Relaxed structures from a DFT study of a Si dangling bond (backed by two Si and one O) near the interface of HfO2/SiO2 on Si(001)

They can include metastable forms and reference structures, such as a clean host or a free molecule. Learned potentials proposed many of the starting structures, and made any amorphous part.

A reaction's end (H5Hf33O130Si122, net moment 1 μB), relaxed in r2SCAN:
290
Lattice="10.8885 0 0 0 10.8885 0 1.0762 -0.3654 37.9438" pbc="T T T"
O 2.853 2.734 0.13
O 8.321 8.11 0.183
Si 9.464 9.266 0.249
Si 4.037 3.854 0.272
Si 1.588 1.741 0.404
Si 2.001 7.043 0.367
Si 4.106 9.394 0.435
Si 7.204 6.969 0.481
Si 7.514 1.797 0.554
Si 9.182 3.58 0.593
Si 0.242 8.146 1.532
Si 2.817 0.062 1.607
Si 5.677 2.778 1.639
Si 8.488 0.019 1.7
Si 3.033 5.461 1.709
Si 5.641 8.191 1.737
Si 0.101 2.768 1.845
Si 8.308 5.384 1.786
Si 4.274 1.379 2.965
Si 9.785 6.793 2.988
Si 1.527 9.529 2.99
Si 7.038 9.575 3.036
Si 6.928 4.101 3.148
Si 1.563 4.158 3.061
Si 4.345 6.799 3.121
Si 9.785 1.294 3.183
Si 5.631 0.027 4.374
Si 2.93 2.737 4.367
Si 8.35 2.705 4.431
Si 0.216 5.49 4.432
Si 2.916 8.19 4.375
Si 8.404 8.166 4.36
Si 5.646 5.461 4.528
Si 0.254 10.835 4.487
Si 1.607 1.371 5.78
Si 6.981 1.363 5.775
Si 4.251 4.078 5.798
Si 9.735 4.091 5.767
Si 1.57 6.846 5.775
Si 7.058 6.835 5.796
Si 4.287 9.542 5.755
Si 9.733 9.497 5.791
Si 8.36 -0.003 7.11
Si 0.215 2.727 7.126
Si 5.637 2.728 7.135
Si 2.91 5.472 7.13
Si 5.662 8.19 7.131
Si 2.952 0.017 7.153
Si 8.394 5.449 7.157
Si 0.206 8.159 7.158
Si 4.315 1.378 8.521
Si 9.717 1.361 8.473
Si 1.562 4.115 8.488
Si 7 4.082 8.494
Si 4.295 6.809 8.489
Si 9.745 6.807 8.533
Si 1.571 9.528 8.496
Si 7.027 9.546 8.502
Si 11.057 -0.021 9.828
Si 8.347 2.707 9.85
Si 2.955 2.784 9.835
Si 5.693 0.024 9.868
Si 5.649 5.446 9.86
Si 11.098 5.442 9.884
Si 2.951 8.18 9.855
Si 8.368 8.176 9.877
Si 1.562 1.38 11.074
Si 9.683 4.084 11.197
Si 1.585 6.82 11.219
Si 6.989 6.815 11.225
Si 4.352 9.535 11.2
Si 7.027 1.358 11.288
Si 4.317 4.104 11.273
Si 9.706 9.536 11.268
Si 2.966 0.086 12.407
Si 11.061 2.655 12.435
Si 2.965 5.514 12.607
Si 8.339 5.46 12.58
Si 5.679 8.182 12.635
Si 11.11 8.173 12.582
Si 8.329 -0.039 12.699
Si 5.677 2.728 12.661
Si 1.528 4.04 13.714
Si 1.668 9.607 13.753
Si 4.279 1.312 13.938
Si 9.786 1.324 13.932
Si 9.733 6.815 13.939
Si 7.012 4.12 14.036
Si 4.252 6.919 14.052
Si 7.001 9.482 14.161
Si 2.623 2.518 15.072
Si 10.939 5.182 15.08
Si 0.557 0.184 15.173
Si 8.729 2.967 15.195
Si 3.277 8.773 15.23
Si 5.093 10.4 15.249
Si 5.848 5.766 15.318
Si 8.24 7.846 15.467
O 1.567 1.391 15.62
O 9.845 4.082 15.686
O 7.059 6.764 15.773
H 0.843 5.809 16.161
O 3.053 3.339 16.408
O 8.178 2.186 16.522
H 5.368 -0.055 16.65
O 11.196 10.247 16.573
O 5.103 5.416 16.725
O 2.487 8.651 16.696
O 8.909 8.103 16.954
Si 1.281 9.362 17.545
O 6.472 3.559 17.886
Si 7.854 2.724 18.015
Si 2.587 3.388 17.958
O 10.025 5.918 17.987
O 1.063 3.982 18.08
Si 5.308 4.655 18.127
Si 9.783 7.508 18.198
O 11.222 8.247 18.234
O 9.219 3.478 18.508
O 2.678 1.901 18.563
O 3.822 4.215 18.642
Si 10.496 4.502 18.648
O 1.962 10.264 18.703
O 7.436 1.515 18.976
O 5.943 5.58 19.297
Si 2.068 0.77 19.526
O 8.999 7.746 19.629
O 0.568 1.294 19.891
O 6.666 10.081 19.985
O 10.722 4.759 20.218
Si 7.531 0.555 20.259
O 9.129 0.271 20.434
Si 6.385 5.197 20.81
O 2.934 0.596 20.875
Si 10.39 1.047 21.054
O 7.83 4.541 21.082
Si 9.196 8.002 21.223
Hf 5.997 8.811 21.316
O 5.283 4.164 21.441
O 6.382 6.671 21.511
O 10.367 8.965 21.58
O 7.08 1.219 21.652
O 3.253 5.768 21.663
Hf 9.718 4.477 21.829
O 10.03 2.43 21.899
O 4.145 8.242 21.879
O 9.322 6.592 22.079
O 1.547 7.706 22.149
O 7.858 8.582 22.054
O 2.848 3.154 22.17
Si 3.887 4.376 22.195
O 11.042 0.292 22.335
Si 3.012 7.195 22.369
O 5.389 10.29 22.577
Hf 3.147 1.045 22.789
O 11.291 4.825 23.146
Hf 0.69 9.244 23.121
Hf 7.582 6.649 23.333
O 2.581 9.966 23.286
Hf 6.577 0.861 23.538
O 4.902 1.971 23.583
O 1.588 1.823 23.735
O 6.469 5.021 23.82
O 3.838 4.612 23.852
O 8.859 4.876 23.95
Hf 10.433 1.551 23.957
O 8.407 1.995 24.007
O 3.345 7.218 24.044
O 5.878 7.628 24.038
Hf 4.435 9.205 24.125
Hf 1.843 3.838 24.174
Hf 10.428 6.043 24.735
O 11.459 7.838 24.657
O 10.631 10.612 24.73
O 8.727 7.463 24.789
O 6.219 10.157 24.891
Hf 7.501 3.619 25.012
Hf 5.039 5.936 24.984
O 3.715 0.346 25.054
O 10.997 3.084 25.258
O 6.579 1.683 25.546
O 1.378 5.491 25.466
Hf 4.54 2.211 25.719
O 2.714 3.021 25.9
O 5.585 4.022 25.93
Hf 2.155 7.327 26.007
O 3.713 8.783 26.026
O 6.697 6.284 26.325
O 3.759 6.035 26.506
O 8.601 9.777 26.523
O 9.787 6.005 26.609
Hf 6.818 -0.236 26.756
O 1.453 0.785 26.847
Hf 8.296 7.595 26.785
Hf 10.52 10.431 26.785
O 7.992 3.769 26.905
O 1.278 9.13 26.863
Hf 3.019 10.484 26.9
O 9.92 1.463 27.029
Hf 0.937 2.725 27.158
O 4.686 0.902 27.35
O 6.487 8.829 27.557
Hf 6.506 4.927 27.895
O 9.971 7.952 28.021
O 1.942 6.913 28.064
O 7.262 1.142 28.19
O 10.385 3.924 28.201
O 2.236 3.805 28.319
Hf 8.871 2.506 28.371
O 4.901 3.682 28.457
Hf 3.378 5.483 28.491
O 8.023 6.179 28.55
Hf 9.956 5.865 28.753
O 5.222 6.405 28.851
O 2.78 9.718 28.859
O 10.618 10.343 28.867
Hf 0.835 8.521 28.97
Hf 5.591 1.885 29.203
O 0.92 1.88 29.338
O 7.296 3.478 29.403
Hf 5.762 8.347 29.392
O 5.401 10.501 29.659
O 3.719 1.517 29.894
O 11.078 6.947 30.11
Hf 2.35 2.984 30.201
O 9.275 1.889 30.267
O 7.395 8.234 30.346
O 2.902 5.129 30.378
Hf 3.593 10.373 30.519
Hf 10.894 0.503 30.574
O 9.536 4.678 30.741
O 4.421 8.497 30.912
O 0.932 9.38 30.873
O 5.851 2.495 31.236
Hf 7.929 3.247 31.39
O 1.924 0.891 31.597
O 1.056 3.707 31.652
Si 7.727 8.408 31.917
Si 10.578 4.522 31.958
O 3.507 3.398 32.062
O 7.06 4.918 32.073
Hf 11.186 7.886 32.134
O 9.191 7.857 32.176
O 9.883 0.094 32.27
O 2.405 7.234 32.267
O 7.463 9.95 32.317
Si 4.825 2.599 32.506
Hf 2.523 5.209 32.456
O 7.812 1.709 32.624
O 11.24 5.833 32.619
O 6.526 7.579 32.724
O 3.157 9.847 32.678
Si 8.412 0.249 32.917
O 4.241 1.117 32.873
Si 2.719 0.488 32.982
O 4.722 5.969 32.953
Hf 4.069 7.989 32.984
O 9.758 3.607 33.061
Si 6.374 5.942 33.083
O 5.435 3.31 33.842
O 11.191 8.725 33.931
H 5.613 9.623 34.203
O 1.907 0.788 34.309
O 2.428 5.196 34.42
O 8.258 0.069 34.541
O 7.176 5.84 34.501
Si 9.975 3.449 34.721
H 5.165 9.358 34.747
O 3.388 7.619 34.825
O 11.498 2.894 35.067
O 8.779 2.518 35.246
O 9.241 7.474 35.233
O 3.479 2.538 35.324
O 9.627 4.921 35.279
Si 1.944 1.964 35.436
Si 5.106 2.795 35.369
Si 2.419 6.448 35.439
Si 10.742 8.138 35.356
O 6.192 1.566 35.516
Si 8.473 6.065 35.466
Si 7.807 1.247 35.552
O 11.799 6.971 35.729
O 5.435 3.803 36.611
O 10.8 9.223 36.597
O 1.851 1.274 36.901
O 2.858 5.89 36.904
O 7.852 5.997 36.967
O 8.157 0.786 37.05
H 10.746 3.639 37.209
O 4.099 7.892 37.894

A reaction's end (H5Hf33O130Si122, net moment 1 μB), relaxed in r2SCAN:
290
Lattice="10.8885 0 0 0 10.8885 0 1.0762 -0.3654 37.9438" pbc="T T T"
O 2.846 2.719 0.182
Si 4.029 3.84 0.247
Si 9.463 9.248 0.249
Si 1.987 7.007 0.33
O 8.313 8.102 0.252
Si 1.58 1.715 0.381
Si 4.094 9.358 0.362
Si 7.523 1.786 0.522
Si 7.194 6.949 0.475
Si 9.191 3.572 0.577
Si 0.245 8.122 1.544
Si 2.825 0.026 1.585
Si 5.679 2.761 1.631
Si 8.481 0.01 1.707
Si 3.024 5.443 1.71
Si 5.621 8.182 1.724
Si 0.095 2.745 1.844
Si 8.309 5.362 1.79
Si 4.269 1.356 2.943
Si 1.56 4.136 3.049
Si 9.782 6.774 2.983
Si 1.531 9.516 2.98
Si 7.027 9.556 3.022
Si 6.923 4.082 3.143
Si 4.335 6.791 3.108
Si 9.777 1.282 3.184
Si 5.626 0.013 4.372
Si 2.929 2.716 4.365
Si 8.344 2.693 4.442
Si 0.211 5.468 4.435
Si 2.909 8.176 4.383
Si 8.398 8.15 4.361
Si 5.638 5.45 4.522
Si 0.254 10.819 4.484
Si 6.976 1.345 5.774
Si 1.603 1.355 5.777
Si 4.248 4.064 5.79
Si 9.73 4.076 5.771
Si 1.564 6.827 5.773
Si 7.051 6.819 5.792
Si 4.284 9.53 5.754
Si 9.731 9.482 5.785
Si 8.358 -0.02 7.114
Si 0.212 2.712 7.133
Si 5.632 2.715 7.139
Si 2.907 5.454 7.134
Si 5.659 8.175 7.137
Si 2.948 0.003 7.159
Si 8.387 5.436 7.163
Si 11.089 8.143 7.162
Si 9.712 1.346 8.475
Si 4.309 1.366 8.523
Si 1.558 4.1 8.492
Si 6.995 4.068 8.496
Si 4.291 6.794 8.489
Si 9.738 6.794 8.536
Si 1.566 9.514 8.496
Si 7.023 9.53 8.504
Si 11.052 -0.036 9.836
Si 2.95 2.77 9.846
Si 5.689 0.011 9.875
Si 8.343 2.693 9.859
Si 5.644 5.432 9.869
Si 11.093 5.429 9.891
Si 2.946 8.166 9.862
Si 8.362 8.161 9.888
Si 1.557 1.365 11.081
Si 9.678 4.071 11.203
Si 1.581 6.808 11.222
Si 6.984 6.801 11.233
Si 4.349 9.522 11.203
Si 7.021 1.345 11.294
Si 4.313 4.092 11.281
Si 9.701 9.523 11.274
Si 2.962 0.073 12.419
Si 11.056 2.642 12.448
Si 8.333 5.444 12.596
Si 2.96 5.504 12.617
Si 5.675 8.17 12.646
Si 11.106 8.159 12.592
Si 8.324 -0.052 12.708
Si 5.674 2.717 12.674
Si 1.523 4.032 13.72
Si 1.664 9.593 13.758
Si 4.274 1.301 13.947
Si 9.779 1.31 13.939
Si 9.73 6.802 13.945
Si 7.005 4.106 14.051
Si 4.245 6.911 14.059
Si 6.997 9.47 14.168
Si 2.617 2.514 15.088
Si 10.937 5.172 15.095
Si 0.551 0.17 15.185
Si 8.722 2.947 15.218
Si 3.271 8.766 15.247
Si 5.838 5.756 15.337
Si 5.093 10.393 15.261
Si 8.242 7.836 15.482
O 1.56 1.381 15.608
O 9.842 4.068 15.675
O 7.058 6.753 15.761
H 0.846 5.8 16.169
O 3.04 3.338 16.414
O 8.179 2.165 16.537
O 11.194 10.232 16.575
H 5.376 -0.06 16.657
O 5.085 5.425 16.734
O 2.483 8.648 16.702
O 8.912 8.097 16.954
Si 1.279 9.358 17.568
O 6.475 3.572 17.84
Si 7.845 2.724 18.032
Si 2.579 3.384 17.975
O 10.02 5.911 17.975
O 1.057 3.985 18.078
Si 5.309 4.655 18.14
Si 9.779 7.498 18.214
O 11.222 8.233 18.231
O 9.217 3.477 18.497
O 2.668 1.892 18.557
O 3.823 4.207 18.641
Si 10.491 4.503 18.666
O 1.96 10.268 18.706
O 7.397 1.533 18.994
O 5.955 5.575 19.294
Si 2.066 0.772 19.549
O 8.993 7.749 19.626
O 0.564 1.296 19.893
O 6.656 10.087 19.993
O 10.72 4.771 20.223
Si 7.519 0.561 20.276
O 9.124 0.295 20.41
Si 6.397 5.211 20.821
O 2.938 0.6 20.882
Si 10.379 1.06 21.06
O 7.838 4.541 21.064
Si 9.198 8.017 21.227
O 5.286 4.183 21.437
Hf 5.991 8.829 21.35
O 6.403 6.691 21.499
O 10.382 8.975 21.547
O 7.082 1.219 21.67
O 3.248 5.776 21.654
O 4.132 8.246 21.802
O 10.028 2.448 21.892
Hf 9.717 4.489 21.853
O 9.321 6.606 22.071
O 1.544 7.714 22.141
O 7.872 8.607 22.061
O 2.863 3.158 22.166
Si 3.889 4.39 22.196
O 11.02 0.3 22.337
Si 3.014 7.213 22.35
O 5.367 10.313 22.595
Hf 3.161 1.056 22.81
O 11.298 4.837 23.142
Hf 0.689 9.252 23.118
Hf 7.593 6.68 23.346
O 2.579 9.971 23.282
Hf 6.579 0.871 23.567
O 4.909 1.99 23.596
O 1.589 1.831 23.727
O 3.838 4.637 23.847
O 6.476 5.05 23.802
O 8.865 4.892 23.942
Hf 10.435 1.563 23.975
O 8.409 2.01 24.004
O 3.358 7.252 24.023
O 5.88 7.664 24.007
Hf 1.848 3.849 24.181
Hf 4.425 9.235 24.154
Hf 10.433 6.052 24.75
O 11.463 7.848 24.651
O 10.635 10.619 24.723
O 8.74 7.479 24.795
O 6.218 10.171 24.91
O 3.715 0.357 25.048
Hf 7.495 3.635 25.008
Hf 5.044 5.959 24.973
O 11.006 3.104 25.256
O 1.392 5.506 25.461
O 6.584 1.7 25.553
Hf 4.546 2.225 25.74
O 2.721 3.034 25.898
O 5.583 4.041 25.905
Hf 2.157 7.343 26.01
O 3.717 8.799 26.04
O 6.704 6.294 26.306
O 3.768 6.058 26.493
O 8.6 9.79 26.523
O 9.804 6.018 26.617
Hf 6.81 -0.244 26.787
O 1.458 0.802 26.836
Hf 8.3 7.608 26.802
Hf 10.517 10.452 26.786
O 7.994 3.786 26.892
O 1.276 9.145 26.86
Hf 3.012 10.494 26.925
O 9.919 1.486 27.004
Hf 0.944 2.741 27.177
O 4.69 0.899 27.346
O 6.509 8.815 27.57
Hf 6.508 4.941 27.891
O 9.963 7.961 28.036
O 1.948 6.931 28.054
O 7.271 1.155 28.184
O 10.384 3.942 28.202
O 2.247 3.822 28.319
Hf 8.872 2.522 28.362
O 4.911 3.675 28.425
Hf 3.38 5.501 28.485
O 8.025 6.187 28.541
Hf 9.96 5.878 28.776
O 5.232 6.407 28.847
O 10.612 10.37 28.842
O 2.779 9.728 28.872
Hf 0.826 8.541 28.972
Hf 5.597 1.89 29.203
O 0.922 1.907 29.31
O 7.301 3.497 29.395
Hf 5.79 8.343 29.43
O 5.427 10.501 29.63
O 3.728 1.526 29.892
O 11.106 6.955 30.109
Hf 2.354 3.002 30.216
O 9.269 1.904 30.256
O 7.439 8.211 30.346
O 2.916 5.158 30.364
Hf 3.627 10.373 30.53
Hf 10.9 0.53 30.566
O 9.54 4.699 30.754
O 0.881 9.421 30.848
O 4.479 8.527 30.957
O 5.87 2.475 31.23
Hf 7.939 3.253 31.386
O 1.884 0.976 31.579
O 1.072 3.758 31.639
Si 7.788 8.407 31.918
O 3.543 3.448 32.034
Si 10.598 4.558 31.966
O 7.055 4.901 32.088
Hf 11.26 7.916 32.149
O 9.247 7.854 32.188
O 7.556 9.968 32.25
O 9.94 0.173 32.297
O 2.394 7.294 32.294
Hf 2.573 5.314 32.443
Si 4.816 2.59 32.477
O 7.834 1.731 32.645
O 11.239 5.864 32.641
O 3.012 9.849 32.576
O 6.597 7.572 32.723
O 4.197 1.118 32.819
Si 8.448 0.266 32.903
Si 2.677 0.488 32.943
O 4.744 6.012 32.992
O 9.784 3.622 33.07
Si 6.388 5.957 33.079
Hf 4.196 8.113 33.112
O 5.431 3.271 33.832
O 11.194 8.745 33.965
H 5.105 9.466 34.019
O 1.893 0.792 34.294
O 2.394 5.139 34.417
O 8.293 0.066 34.531
O 7.185 5.817 34.51
Si 9.983 3.449 34.716
O 3.359 7.566 34.863
O 11.496 2.889 35.104
O 8.794 2.519 35.27
Si 5.109 2.767 35.348
O 9.636 4.912 35.309
O 9.234 7.472 35.276
Si 1.944 1.954 35.417
O 3.487 2.507 35.358
Si 2.39 6.4 35.417
Si 10.744 8.119 35.356
Si 7.822 1.236 35.526
O 6.213 1.569 35.549
Si 8.477 6.053 35.458
O 11.775 6.939 35.76
O 5.418 3.787 36.607
O 10.8 9.201 36.621
O 1.844 1.261 36.898
O 2.808 5.825 36.91
O 8.172 0.762 37.039
O 7.855 5.978 36.976
H 5.819 9.562 37.101
H 10.781 3.659 37.216
O 4.088 7.844 37.882

A reaction's end (H5Hf33O130Si122, net moment 1 μB), relaxed in r2SCAN:
290
Lattice="10.8885 0 0 0 10.8885 0 1.0762 -0.3654 37.9438" pbc="T T T"
O 2.867 2.704 0.128
H 5.561 10.798 0.134
O 8.285 8.134 0.182
Si 4.033 3.843 0.28
Si 9.45 9.268 0.256
Si 1.585 1.731 0.403
Si 1.926 6.971 0.381
Si 4.024 9.321 0.417
Si 7.195 6.965 0.479
Si 7.565 1.848 0.552
Si 9.216 3.618 0.603
H 5.685 0.188 0.83
Si 0.203 8.122 1.548
Si 2.796 0.037 1.6
Si 5.689 2.785 1.639
Si 8.483 0.031 1.703
Si 3.01 5.43 1.723
Si 5.605 8.168 1.72
Si 8.303 5.396 1.8
Si 0.109 2.763 1.854
Si 4.26 1.371 2.953
Si 9.761 6.793 3.017
Si 1.508 9.515 2.988
Si 7.014 9.565 3.018
Si 1.555 4.142 3.086
Si 4.325 6.786 3.119
Si 9.781 1.292 3.189
Si 6.921 4.104 3.155
Si 5.616 0.019 4.364
Si 2.926 2.724 4.378
Si 8.343 2.702 4.434
Si 0.204 5.483 4.444
Si 2.901 8.181 4.375
Si 8.38 8.17 4.369
Si 5.632 5.458 4.531
Si 0.245 10.827 4.489
Si 1.599 1.359 5.786
Si 6.969 1.354 5.77
Si 4.244 4.072 5.803
Si 9.723 4.084 5.776
Si 1.56 6.841 5.781
Si 7.04 6.833 5.802
Si 4.274 9.536 5.753
Si 9.719 9.495 5.795
Si 8.348 -0.006 7.112
Si 0.206 2.719 7.13
Si 5.63 2.72 7.136
Si 2.901 5.466 7.134
Si 5.648 8.187 7.136
Si 2.944 0.008 7.158
Si 8.381 5.446 7.16
Si 11.082 8.155 7.16
Si 4.306 1.372 8.523
Si 9.707 1.355 8.476
Si 1.553 4.108 8.492
Si 6.99 4.076 8.497
Si 4.284 6.804 8.493
Si 9.734 6.802 8.536
Si 1.56 9.521 8.499
Si 7.016 9.542 8.504
Si 11.047 -0.027 9.831
Si 2.947 2.778 9.837
Si 5.685 0.019 9.872
Si 8.339 2.703 9.854
Si 5.64 5.44 9.863
Si 11.088 5.437 9.886
Si 2.94 8.174 9.86
Si 8.358 8.172 9.879
Si 1.554 1.375 11.076
Si 9.675 4.079 11.2
Si 1.575 6.815 11.222
Si 6.981 6.81 11.227
Si 4.344 9.531 11.202
Si 7.019 1.354 11.291
Si 4.309 4.099 11.276
Si 9.697 9.531 11.271
Si 2.958 0.081 12.409
Si 11.054 2.651 12.437
Si 2.957 5.51 12.61
Si 8.331 5.456 12.583
Si 5.672 8.178 12.637
Si 11.102 8.169 12.585
Si 8.322 -0.043 12.702
Si 5.67 2.724 12.664
Si 1.522 4.035 13.717
Si 1.66 9.603 13.757
Si 4.272 1.307 13.939
Si 9.78 1.32 13.935
Si 9.726 6.81 13.941
Si 7.005 4.115 14.039
Si 4.245 6.915 14.054
Si 6.995 9.478 14.163
Si 2.618 2.514 15.074
Si 10.933 5.178 15.081
Si 0.552 0.182 15.177
Si 8.724 2.963 15.197
Si 3.272 8.769 15.231
Si 5.842 5.763 15.319
Si 5.087 10.396 15.25
Si 8.235 7.843 15.469
O 1.562 1.389 15.623
O 9.839 4.079 15.689
O 7.053 6.761 15.776
H 0.838 5.806 16.161
O 3.052 3.336 16.409
O 8.176 2.182 16.526
O 11.193 10.246 16.578
H 5.361 -0.058 16.651
O 5.096 5.415 16.727
O 2.484 8.649 16.699
O 8.906 8.1 16.956
Si 1.279 9.36 17.549
O 6.474 3.564 17.885
Si 7.854 2.724 18.017
Si 2.587 3.384 17.958
O 10.023 5.915 17.988
O 1.063 3.979 18.081
Si 5.306 4.655 18.128
Si 9.78 7.506 18.198
O 11.22 8.244 18.236
O 9.22 3.475 18.511
O 2.679 1.897 18.563
O 3.822 4.211 18.644
Si 10.497 4.5 18.648
O 1.96 10.261 18.708
O 7.431 1.52 18.983
O 5.942 5.581 19.297
Si 2.069 0.768 19.528
O 8.998 7.745 19.63
O 0.571 1.295 19.894
O 6.667 10.082 19.988
O 10.725 4.759 20.218
Si 7.532 0.557 20.261
O 9.131 0.273 20.431
Si 6.388 5.2 20.809
O 2.937 0.596 20.876
Si 10.39 1.048 21.055
O 7.833 4.544 21.08
Si 9.2 8.003 21.223
Hf 6.001 8.813 21.32
O 5.288 4.166 21.441
O 6.386 6.674 21.51
O 10.372 8.965 21.577
O 7.085 1.217 21.658
O 3.256 5.77 21.663
Hf 9.721 4.478 21.828
O 10.031 2.432 21.899
O 4.147 8.245 21.877
O 9.327 6.594 22.079
O 7.862 8.584 22.056
O 2.854 3.155 22.17
Si 3.892 4.378 22.194
O 1.55 7.707 22.151
O 11.039 0.292 22.336
Si 3.015 7.198 22.368
O 5.39 10.293 22.581
Hf 3.154 1.046 22.789
O 11.295 4.825 23.144
Hf 0.694 9.246 23.121
Hf 7.587 6.651 23.332
O 2.585 9.968 23.288
Hf 6.582 0.86 23.544
O 4.908 1.973 23.587
O 1.593 1.823 23.732
O 6.473 5.023 23.817
O 3.842 4.615 23.851
O 8.863 4.878 23.949
Hf 10.437 1.551 23.958
O 8.412 1.996 24.009
O 3.349 7.222 24.044
O 5.882 7.632 24.034
Hf 4.438 9.208 24.128
Hf 1.848 3.839 24.172
Hf 10.433 6.046 24.73
O 11.465 7.842 24.658
O 10.638 10.613 24.733
O 8.733 7.467 24.786
O 6.223 10.158 24.896
Hf 7.506 3.621 25.01
Hf 5.044 5.938 24.981
O 3.721 0.347 25.057
O 11.004 3.084 25.257
O 1.383 5.493 25.463
O 6.585 1.683 25.55
Hf 4.547 2.212 25.723
O 2.721 3.022 25.897
O 5.591 4.025 25.928
Hf 2.159 7.329 26.006
O 3.72 8.783 26.03
O 6.703 6.286 26.32
O 3.763 6.036 26.504
O 8.605 9.783 26.521
O 9.793 6.008 26.604
Hf 6.821 -0.234 26.761
O 1.46 0.785 26.846
Hf 8.301 7.6 26.782
Hf 10.525 10.43 26.787
O 8 3.771 26.902
O 1.286 9.131 26.866
Hf 3.025 10.484 26.904
O 9.929 1.463 27.032
Hf 0.945 2.725 27.155
O 4.696 0.899 27.353
O 6.5 8.826 27.561
Hf 6.513 4.929 27.889
O 9.979 7.96 28.014
O 1.947 6.913 28.066
O 7.272 1.143 28.194
O 10.396 3.926 28.194
O 2.247 3.805 28.314
Hf 8.881 2.509 28.372
O 4.91 3.676 28.45
Hf 3.384 5.486 28.487
O 8.028 6.186 28.543
Hf 9.961 5.868 28.744
O 5.229 6.4 28.844
O 2.781 9.727 28.865
O 10.627 10.346 28.871
Hf 0.841 8.525 28.973
Hf 5.603 1.89 29.205
O 0.938 1.879 29.339
O 7.303 3.482 29.4
Hf 5.769 8.339 29.393
O 5.413 10.493 29.662
O 3.735 1.514 29.897
O 11.073 6.953 30.108
Hf 2.369 2.982 30.193
O 9.292 1.9 30.266
O 2.92 5.126 30.376
O 7.385 8.214 30.372
Hf 3.609 10.369 30.523
Hf 10.908 0.505 30.577
O 9.541 4.689 30.717
O 4.411 8.481 30.899
O 0.934 9.375 30.881
O 5.854 2.517 31.236
Hf 7.935 3.261 31.387
O 1.949 0.867 31.602
O 1.061 3.708 31.632
Si 10.585 4.528 31.931
Si 7.716 8.413 31.941
O 3.506 3.39 32.071
O 7.076 4.941 32.07
Hf 11.17 7.886 32.136
O 9.178 7.852 32.2
O 9.887 0.099 32.263
O 2.4 7.227 32.262
O 7.467 9.96 32.318
Hf 2.52 5.197 32.449
Si 4.835 2.606 32.512
O 7.814 1.716 32.607
O 11.243 5.832 32.605
O 3.209 9.844 32.708
O 6.506 7.6 32.76
Si 8.416 0.259 32.911
O 4.262 1.122 32.879
O 4.728 5.952 32.943
Si 2.746 0.484 32.992
O 9.767 3.616 33.033
Hf 4.056 7.962 32.972
Si 6.378 5.947 33.089
O 5.448 3.311 33.85
O 11.194 8.736 33.928
O 1.92 0.79 34.309
O 2.425 5.194 34.41
O 8.281 0.098 34.537
O 7.19 5.841 34.502
Si 9.991 3.473 34.694
O 3.416 7.598 34.829
O 11.504 2.898 35.05
O 8.764 2.577 35.194
O 9.664 4.95 35.249
O 9.247 7.489 35.239
O 3.489 2.538 35.325
Si 1.95 1.97 35.433
Si 5.116 2.799 35.379
Si 2.426 6.439 35.44
Si 10.75 8.151 35.358
Si 7.838 1.288 35.537
O 6.215 1.58 35.542
Si 8.491 6.072 35.46
O 11.813 6.988 35.719
O 5.428 3.811 36.621
O 10.805 9.225 36.606
O 1.843 1.288 36.899
O 2.813 5.834 36.903
O 8.276 0.864 37.019
O 7.878 5.976 36.962
H 10.774 3.682 37.217
O 4 7.834 37.917
